Relaxed crystal structures

TaNb2Se5 (P63/mmc), relaxed in r2SCAN+rVV10:
{"group": "P6_3/mmc", "cell": {"a": 3.415, "c": 33.462}, "sites": [["Ta", "2b", 0, 0, 0.25], ["Nb", "4f", "1/3", "2/3", 0.0547], ["Se", "2a", 0, 0, 0], ["Se", "4e", 0, 0, 0.1045], ["Se", "4f", "1/3", "2/3", 0.1998]]}

TaNb2Se5 (Cmcm), relaxed in r2SCAN+rVV10:
{"group": "Cmcm", "cell": {"a": 17.296, "b": 6.007, "c": 13.075}, "sites": [["Nb", "4a", 0, 0, 0], ["Nb", "4c", 0, 0.0074, 0.25], ["Ta", "8g", 0.2023, 0.0137, 0.25], ["Nb", "8g", 0.3988, -0.0062, 0.25], ["Se", "8f", 0, 0.343, 0.1209], ["Se", "16h", 0.2008, 0.3365, 0.1213], ["Se", "16h", 0.3972, 0.3353, 0.1244]]}

TaNb2Se5 (Cmcm), relaxed in r2SCAN+rVV10:
{"group": "Cmcm", "cell": {"a": 17.355, "b": 6.018, "c": 12.627}, "sites": [["Nb", "4a", 0, 0, 0], ["Nb", "4c", 0, 0.6778, 0.25], ["Ta", "8g", 0.2027, 0.6595, 0.25], ["Nb", "8g", 0.3989, 0.6657, 0.25], ["Se", "8f", 0, 0.3441, 0.1195], ["Se", "16h", 0.2003, 0.3307, 0.1183], ["Se", "16h", 0.395, 0.3272, 0.1172]]}

TaNb2Se5 (C2221), relaxed in r2SCAN+rVV10:
{"group": "C222_1", "cell": {"a": 17.312, "b": 6.001, "c": 13.062}, "sites": [["Nb", "4a", 0.2008, 0, 0], ["Nb", "4b", 0, 0.0057, 0.25], ["Nb", "8c", 0.1987, -0.0046, 0.2499], ["Ta", "8c", 0.4028, 0, 0.2499], ["Se", "8c", 0.1991, 0.3393, 0.1237], ["Se", "8c", 0.4003, 0.3305, 0.123], ["Se", "8c", -0.0002, 0.3336, 0.1209], ["Se", "8c", 0.5974, 0.3295, 0.1211], ["Se", "8c", 0.803, 0.3308, 0.1234]]}

TaNb2Se5 (C2/m), relaxed in r2SCAN+rVV10:
{"group": "C2/m", "cell": {"a": 30.429, "b": 3.468, "c": 6.539, "beta": 90.83}, "sites": [["Nb", "2a", 0, 0, 0], ["Nb", "2c", 0, 0, 0.5], ["Ta", "4i", 0.1981, 0, 0.5001], ["Nb", "4i", 0.3983, 0, 0.5036], ["Se", "4i", 0.0672, 0, 0.2432], ["Se", "4i", 0.2659, 0, 0.2552], ["Se", "4i", 0.4625, 0, 0.2424], ["Se", "4i", 0.667, 0, 0.2428], ["Se", "4i", 0.8647, 0, 0.2463]]}

TaNb2Se5 (P21/m), relaxed in r2SCAN+rVV10:
{"group": "P2_1/m", "cell": {"a": 6.933, "b": 13.086, "c": 15.097, "beta": 96.55}, "sites": [["Nb", "4f", 0.2996, 0, 0.2017], ["Nb", "2e", 0.0107, 0.25, -0.0028], ["Nb", "2e", 0.4856, 0.25, -0.0037], ["Nb", "2e", 0.2984, 0.25, 0.1984], ["Nb", "2e", 0.7999, 0.25, 0.2032], ["Ta", "2e", 0.0771, 0.25, 0.3981], ["Ta", "2e", 0.621, 0.25, 0.3993], ["Ta", "2e", 0.3995, 0.25, 0.5977], ["Ta", "2e", 0.8948, 0.25, 0.5928], ["Nb", "2e", 0.2024, 0.25, 0.8046], ["Nb", "2e", 0.6956, 0.25, 0.7978], ["Se", "4f", 0.0285, 0.123, 0.132], ["Se", "4f", 0.5351, 0.1233, 0.1316], ["Se", "4f", 0.3337, 0.1269, 0.3364], ["Se", "4f", 0.8319, 0.1172, 0.332], ["Se", "4f", 0.1333, 0.1231, 0.5309], ["Se", "4f", 0.6304, 0.1223, 0.5315], ["Se", "4f", 0.4262, 0.1223, 0.7302], ["Se", "4f", 0.9345, 0.125, 0.7293], ["Se", "4f", 0.2319, 0.1186, 0.932], ["Se", "4f", 0.7333, 0.1245, 0.9338]]}

TaNb2Se5 (R3m), relaxed in r2SCAN+rVV10:
{"group": "R3m", "cell": {"a": 6.936, "c": 97.996}, "sites": [["Nb", "3a", 0, 0, 0.5], ["Nb", "9b", 0.5071, 0.4929, 0.5], ["Nb", "3a", 0, 0, 0.5335], ["Nb", "3a", 0, 0, 0.4665], ["Nb", "3a", 0, 0, 0.5671], ["Nb", "9b", 0.4925, 0.5075, 0.567], ["Nb", "3a", 0, 0, 0.4329], ["Nb", "9b", 0.4925, 0.5075, 0.433], ["Nb", "3a", 0, 0, 0.6004], ["Nb", "3a", 0, 0, 0.3996], ["Ta", "3a", 0, 0, 0.6342], ["Ta", "9b", 0.5105, 0.4895, 0.634], ["Ta", "3a", 0, 0, 0.3658], ["Ta", "9b", 0.5105, 0.4895, 0.366], ["Se", "9b", 0.169, 0.831, 0.5169], ["Se", "9b", 0.169, 0.831, 0.4831], ["Se", "3a", 0, 0, 0.1842], ["Se", "3a", 0, 0, 0.1491], ["Se", "9b", 0.8309, 0.1691, 0.5839], ["Se", "9b", 0.831, 0.169, 0.5502], ["Se", "3a", 0, 0, 0.9179], ["Se", "3a", 0, 0, 0.8828], ["Se", "9b", 0.831, 0.169, 0.4498], ["Se", "9b", 0.8309, 0.1691, 0.4161], ["Se", "3a", 0, 0, 0.7839], ["Se", "3a", 0, 0, 0.7487], ["Se", "9b", 0.1686, 0.8314, 0.6505], ["Se", "9b", 0.1686, 0.8314, 0.6173], ["Se", "3a", 0, 0, 0.3184], ["Se", "3a", 0, 0, 0.2828], ["Se", "9b", 0.1686, 0.8314, 0.3827], ["Se", "9b", 0.1689, 0.8311, 0.3495], ["Se", "3a", 0, 0, 0.0506], ["Se", "3a", 0, 0, 0.015]]}

TaNb2Se5 (Cm), relaxed in r2SCAN+rVV10:
{"group": "Cm", "cell": {"a": 6.058, "b": 17.342, "c": 6.556, "beta": 107.87}, "sites": [["Nb", "2a", 0.17, 0, 0.51], ["Nb", "2a", -0.0052, 0, -0.0324], ["Ta", "4b", -0.0261, 0.203, -0.0267], ["Nb", "4b", -0.0128, 0.4008, -0.0379], ["Se", "2a", 0.7402, 0, 0.2353], ["Se", "4b", 0.7356, 0.1997, 0.236], ["Se", "4b", 0.744, 0.3977, 0.2357], ["Se", "2a", 0.5898, 0, 0.7036], ["Se", "4b", 0.5599, 0.2013, 0.7034], ["Se", "4b", 0.5545, 0.3917, 0.7073]]}

TaNb2Se5 (Cc), relaxed in r2SCAN+rVV10:
{"group": "Cc", "cell": {"a": 6.05, "b": 17.373, "c": 13.125, "beta": 107.68}, "sites": [["Nb", "4a", 0.17, 0.0988, 0.255], ["Nb", "4a", -0.0061, 0.8989, -0.0178], ["Nb", "4a", -0.0135, 0.1029, -0.01], ["Ta", "4a", -0.0177, 0.3018, -0.0171], ["Nb", "4a", -0.009, 0.4993, -0.017], ["Ta", "4a", -0.0089, 0.6984, -0.0117], ["Se", "4a", 0.7377, 0.099, 0.1216], ["Se", "4a", 0.7452, 0.3004, 0.1174], ["Se", "4a", 0.742, 0.8993, 0.1152], ["Se", "4a", 0.747, 0.4979, 0.1191], ["Se", "4a", 0.7467, 0.7042, 0.1202], ["Se", "4a", 0.5906, 0.1002, 0.3516], ["Se", "4a", 0.5705, 0.2995, 0.3567], ["Se", "4a", 0.5694, 0.8988, 0.3552], ["Se", "4a", 0.5617, 0.491, 0.3551], ["Se", "4a", 0.5587, 0.709, 0.3517]]}

TaNb2Se5 (P1), relaxed in r2SCAN+rVV10:
{"group": "P1", "cell": {"a": 6.959, "b": 15.213, "c": 6.567, "alpha": 72.22, "beta": 89.99, "gamma": 96.57}, "sites": [["Nb", "1a", 0.282, 0.1277, 0.542], ["Nb", "1a", 0.6803, 0.719, 0.5486], ["Nb", "1a", 0.0051, -0.0046, 0.004], ["Nb", "1a", 0.494, -0.0042, 0.0041], ["Nb", "1a", 0.3005, 0.1978, 0.008], ["Ta", "1a", 0.8011, 0.2034, 0.0163], ["Ta", "1a", 0.096, 0.3965, 0.0045], ["Ta", "1a", 0.6024, 0.3911, 0.0086], ["Nb", "1a", 0.4016, 0.5976, -0.0122], ["Nb", "1a", 0.8982, 0.5981, -0.0124], ["Ta", "1a", 0.2004, 0.7997, 0.0169], ["Nb", "1a", 0.6998, 0.7981, 0.0022], ["Se", "1a", 0.0212, 0.0937, 0.2749], ["Se", "1a", 0.5269, 0.0938, 0.2758], ["Se", "1a", 0.3231, 0.2978, 0.2749], ["Se", "1a", 0.8261, 0.2962, 0.2816], ["Se", "1a", 0.124, 0.4965, 0.2549], ["Se", "1a", 0.6251, 0.4963, 0.2581], ["Se", "1a", 0.4219, 0.6909, 0.2691], ["Se", "1a", 0.9244, 0.6912, 0.269], ["Se", "1a", 0.2243, 0.8944, 0.2798], ["Se", "1a", 0.7242, 0.8948, 0.2692], ["Se", "1a", 0.0275, 0.1702, 0.7505], ["Se", "1a", 0.5587, 0.1706, 0.7492], ["Se", "1a", 0.34, 0.3645, 0.7444], ["Se", "1a", 0.8442, 0.3658, 0.7399], ["Se", "1a", 0.1409, 0.5623, 0.7298], ["Se", "1a", 0.6384, 0.5509, 0.7344], ["Se", "1a", 0.4284, 0.7713, 0.7408], ["Se", "1a", 0.9581, 0.7717, 0.7406], ["Se", "1a", 0.2404, 0.9582, 0.7418], ["Se", "1a", 0.742, 0.9664, 0.7408]]}

TaNb2Se5 (P21/m), no spin, relaxed in r2SCAN+rVV10:
{"group": "P2_1/m", "cell": {"a": 6.92, "b": 12.957, "c": 15.077, "beta": 96.56}, "sites": [["Nb", "4f", 0.3002, -0.0005, 0.2026], ["Nb", "2e", 0.0097, 0.25, -0.0026], ["Nb", "2e", 0.488, 0.25, -0.003], ["Nb", "2e", 0.2997, 0.25, 0.1996], ["Nb", "2e", 0.8, 0.25, 0.2033], ["Ta", "2e", 0.0802, 0.25, 0.3985], ["Ta", "2e", 0.6192, 0.25, 0.3994], ["Ta", "2e", 0.4, 0.25, 0.5974], ["Ta", "2e", 0.8966, 0.25, 0.5949], ["Nb", "2e", 0.2017, 0.25, 0.8044], ["Nb", "2e", 0.6976, 0.25, 0.7982], ["Se", "4f", 0.0298, 0.121, 0.1322], ["Se", "4f", 0.5353, 0.121, 0.1319], ["Se", "4f", 0.3344, 0.1242, 0.3372], ["Se", "4f", 0.8326, 0.1163, 0.3324], ["Se", "4f", 0.1328, 0.1215, 0.5312], ["Se", "4f", 0.6321, 0.1211, 0.5318], ["Se", "4f", 0.4268, 0.1204, 0.73], ["Se", "4f", 0.936, 0.1219, 0.7296], ["Se", "4f", 0.2326, 0.1177, 0.9323], ["Se", "4f", 0.7334, 0.122, 0.934]]}

TaNb2Se5 (P21/c), relaxed in r2SCAN+rVV10:
{"group": "P2_1/c", "cell": {"a": 15.128, "b": 13.098, "c": 6.925, "beta": 96.6}, "sites": [["Ta", "4e", 0.0987, 0.2499, 0.1497], ["Ta", "4e", 0.1, 0.7504, 0.1499], ["Nb", "4e", 0.2946, 0.7499, 0.4485], ["Nb", "4e", 0.299, -0.0001, 0.9494], ["Nb", "4e", 0.3039, 0.2501, 0.951], ["Nb", "4e", 0.498, 0.25, 0.2496], ["Se", "4e", 0.0331, 0.1236, 0.3837], ["Se", "4e", 0.0338, 0.1229, 0.883], ["Se", "4e", 0.1614, 0.6213, 0.415], ["Se", "4e", 0.1634, 0.6224, 0.9161], ["Se", "4e", 0.232, 0.1239, 0.679], ["Se", "4e", 0.232, 0.1238, 0.1868], ["Se", "4e", 0.3661, 0.6244, 0.2125], ["Se", "4e", 0.3661, 0.6244, 0.7202], ["Se", "4e", 0.4339, 0.1216, 0.4835], ["Se", "4e", 0.4365, 0.1209, 0.9842]]}
